Relaxed surfaces of TeZnLa4Se2O4 (I-4m2)

Miller indices refer to the conventional cell with roughly a = 4.1 Å, c = 30.7 Å. A slab's termination, or an adsorbate's site, needn't be the most stable one. Unless it was free, the lattice is the bulk crystal's, which may come from another functional.

A (001) slab (8 La, 8 O, 4 Se, 2 Te and 2 Zn atoms), relaxed in r2SCAN:
24
Lattice="5.7755 0 0 0 5.7755 0 0 0 31.1054" pbc="T T F"
Te 0 0 8.118
La 2.888 0 9.925
La 0 2.888 9.925
O 4.295 1.48 11.122
O 1.48 4.295 11.122
O 1.473 1.473 11.153
O 4.303 4.303 11.153
La 0 0 12.289
La 2.888 2.888 12.423
Se 2.888 0 14.105
Se 0 2.888 14.095
Zn 1.43 1.444 15.553
Zn 4.346 4.332 15.553
Se 0 0 17.01
Se 2.888 2.888 17
La 2.888 0 18.682
La 0 2.888 18.816
O 1.473 1.415 19.953
O 4.295 1.408 19.983
O 1.48 4.368 19.983
O 4.303 4.361 19.953
La 0 0 21.18
La 2.888 2.888 21.18
Te 0 2.888 22.988

A (001) slab (4 La, 4 O, 2 Se, 1 Te and 1 Zn atoms), relaxed in r2SCAN with the first 4 atoms held:
12
Lattice="4.0839 0 0 0 4.0839 0 0 0 29.0044" pbc="T T F"
La 0 0 12.36
Se 2.042 2.042 14.102
Zn 0 2.042 15.553
Se 0 0 17.004
Te 0 0 7.894
La 2.042 2.042 9.919
O 2.042 0 11.203
O 0 2.042 11.234
La 2.042 2.042 18.581
O 2.042 0 19.917
O 0 2.042 19.88
La 0 0 21.018

A (107) slab (16 La, 16 O, 8 Se, 4 Te and 4 Zn atoms), relaxed in r2SCAN with the first 24 atoms held:
48
Lattice="4.0839 0 0 -2.042 21.0591 0 0 0 26.155" pbc="T T F"
O 0 6.874 10.842
Zn 0 12.878 10.831
O 0 18.883 10.819
Se 0 10.427 11.345
La 0 4.585 11.507
La 0 16.609 11.498
Te 2.042 1.656 11.58
La 2.042 7.762 11.663
La 2.042 19.786 11.654
Se 2.042 13.944 11.816
O 2.042 5.468 12.324
O 2.042 17.516 12.337
O 0 4.102 13.841
Zn 0 10.106 13.83
O 0 16.111 13.818
Se 0 7.655 14.345
La 0 1.813 14.506
La 0 13.837 14.497
Te 0 19.943 14.58
La 2.042 4.99 14.662
La 2.042 17.014 14.653
Se 2.042 11.172 14.815
O 2.042 2.697 15.323
O 2.042 14.744 15.336
O 2.042 0.663 7.906
O 0 9.555 7.906
Zn 0 15.288 8.229
Se 0 12.975 8.363
Se 2.042 16.714 8.44
Te 2.042 4.431 8.502
La 0 1.614 8.648
La 0 7.273 8.561
La 0 19.533 8.556
La 2.042 10.406 8.671
O 2.042 8.149 9.271
O 2.042 20.318 9.288
O 0 1.349 16.845
O 0 13.35 16.819
Zn 0 7.322 17.094
Se 0 4.829 17.25
La 2.042 2.329 17.572
La 0 11.062 17.578
La 2.042 14.241 17.602
Te 0 17.143 17.552
La 2.042 20.176 17.62
Se 2.042 8.491 17.859
O 2.042 0.006 18.298
O 2.042 12.02 18.293

A (105) slab (16 La, 16 O, 8 Se, 4 Te and 4 Zn atoms), relaxed in r2SCAN with the first 18 atoms held:
48
Lattice="4.0839 0 0 -2.042 18.5315 0 0 0 28.9127" pbc="T T F"
La 0 6.653 12.321
Zn 0 18.235 12.627
La 2.042 3.492 12.682
Se 0 0.914 13.426
O 0 4.524 13.362
Se 0 15.899 13.532
O 0 12.311 13.61
La 2.042 13.321 14.276
La 0 10.16 14.636
O 2.042 3.377 15.052
Te 2.042 7.282 15.183
O 2.042 11.164 15.299
La 0 4.403 15.73
Zn 0 15.985 16.035
La 2.042 1.242 16.09
O 0 2.274 16.771
Se 2.042 17.196 16.834
Se 0 13.649 16.94
La 0 14.368 7.949
O 2.042 7.883 8.217
Te 2.042 11.685 8.245
O 2.042 15.287 8.351
La 0 8.926 8.81
La 2.042 5.849 9.271
Zn 2.042 1.678 9.633
Se 0 3.09 9.589
O 0 6.762 9.862
O 0 14.487 10.18
Se 0 17.965 10.181
La 2.042 15.538 10.798
La 0 12.346 11.261
O 2.042 5.599 11.569
Te 2.042 9.446 11.627
O 2.042 13.369 11.846
O 0 9.989 16.964
La 2.042 11.141 17.654
La 0 7.888 18.244
O 2.042 1.165 18.459
Te 2.042 4.973 18.575
O 2.042 8.941 18.736
La 0 2.192 19.086
Zn 0 13.947 19.587
La 0 17.611 19.607
O 0 0.143 20.164
Se 0 11.554 20.178
Se 2.042 15.161 20.267
O 0 8.29 20.626
La 2.042 9.291 20.944

A (1 1 14) slab (24 La, 24 O, 12 Se, 6 Te and 6 Zn atoms), relaxed in r2SCAN:
72
Lattice="5.7755 0 0 0 25.4518 0 0 0 24.9635" pbc="T T F"
Se 5.532 13.013 7.815
Te 0.025 2.673 7.954
La 5.75 6.245 7.967
O 1.297 8.116 8.139
O 4.37 8.084 8.095
La 0.103 20.649 8.145
O 1.437 22.53 8.187
O 4.524 22.526 8.187
La 0.085 24.282 8.376
La 5.699 9.843 8.455
Zn 0.983 14.888 8.513
Se 0.242 17.214 8.454
La 2.896 3.755 9.612
O 1.446 5.689 9.655
O 4.31 5.703 9.688
Se 2.774 10.859 9.664
Te 2.95 0.157 9.819
La 2.853 7.654 9.812
Zn 4.206 12.875 9.832
O 4.404 20.145 9.812
O 1.551 20.174 9.846
La 2.96 18.177 9.898
La 2.98 22.12 9.894
Se 2.835 14.928 10.213
Se 5.732 8.623 11.305
La 0.045 1.555 11.359
O 1.471 3.422 11.491
O 4.346 3.394 11.467
La 0.006 5.308 11.547
La 0.051 15.982 11.649
Te 0.074 23.358 11.589
Zn 1.38 10.676 11.664
O 1.521 17.907 11.725
O 4.39 17.902 11.722
La 0.073 19.751 11.741
Se 5.705 12.677 11.981
Se 2.817 6.341 12.982
O 1.503 1.116 13.241
O 4.409 1.111 13.238
La 2.961 24.719 13.223
La 2.939 3.035 13.315
Zn 4.268 8.341 13.299
La 2.894 13.71 13.416
Te 2.962 21.111 13.374
O 1.458 15.623 13.497
O 4.358 15.596 13.472
La 2.932 17.463 13.604
Se 2.844 10.394 13.658
Se 5.722 4.09 14.751
La 0.072 0.841 15.066
Zn 1.319 6.143 15.132
Te 0.062 18.861 15.144
La 0.092 22.349 15.069
O 4.439 24.295 15.118
La 5.741 11.364 15.151
O 1.517 24.324 15.152
Se 5.662 8.159 15.3
O 1.422 13.314 15.276
O 4.334 13.329 15.308
La 0.008 15.263 15.352
Se 3.129 1.803 16.509
Zn 3.87 4.129 16.451
La 2.811 9.174 16.508
La 2.973 20.187 16.587
O 4.185 10.902 16.824
O 1.636 21.944 16.776
O 4.325 21.939 16.776
La 2.991 23.821 16.818
O 1.483 10.934 16.869
La 2.862 12.773 16.997
Te 2.913 16.344 17.009
Se 2.644 6.004 17.148
